Relaxed point defects in Nd6SiMg23 (Fm-3m)

Each is one defect in a periodic cell, named by the atoms that it adds and removes. Nearby atoms may have rearranged, and its site needn't be the most stable one. Unless it was free, the lattice is the bulk crystal's, which may come from another functional.

One interstitial H atom (HMg23Nd6Si), relaxed in r2SCAN with the lattice free:
31
Lattice="7.2219 -7.2219 -0.0046 -0.0143 -7.2316 7.2744 -7.2316 -0.0143 -7.2744" pbc="T T T"
Mg -3.65 -3.594 -7.254
Mg -2.489 -4.755 -4.735
Mg -4.755 -2.488 -4.738
Nd -0.01 -7.233 -4.357
Mg -0.018 -10.851 -3.622
Mg 3.607 -7.225 -3.622
Mg -4.78 -4.782 -2.441
Mg -2.461 -2.463 -2.441
Mg -1.755 -8.952 -1.812
Mg 1.746 -8.989 -1.759
Mg -1.756 -5.488 -1.78
Mg 1.709 -5.488 -1.812
Nd -0.099 -11.548 -0.013
Nd -4.263 -7.26 0.014
Mg -0.014 -7.229 0.027
Nd 4.305 -7.144 -0.013
Mg -3.608 -3.635 0.011
Nd 0.017 -2.98 0.014
Mg -1.765 -8.995 1.811
Mg 1.76 -9.003 1.77
Mg -1.766 -5.478 1.798
Mg 1.751 -5.478 1.811
Mg 2.441 -12.001 2.462
Mg 4.758 -9.685 2.462
Mg -0.019 -10.844 3.632
Mg 3.6 -7.225 3.632
Nd 0.01 -7.253 4.3
Mg 4.741 -11.984 4.781
Mg 2.466 -9.709 4.779
H 4.936 -12.179 6.826
Si 0.025 -7.268 7.254
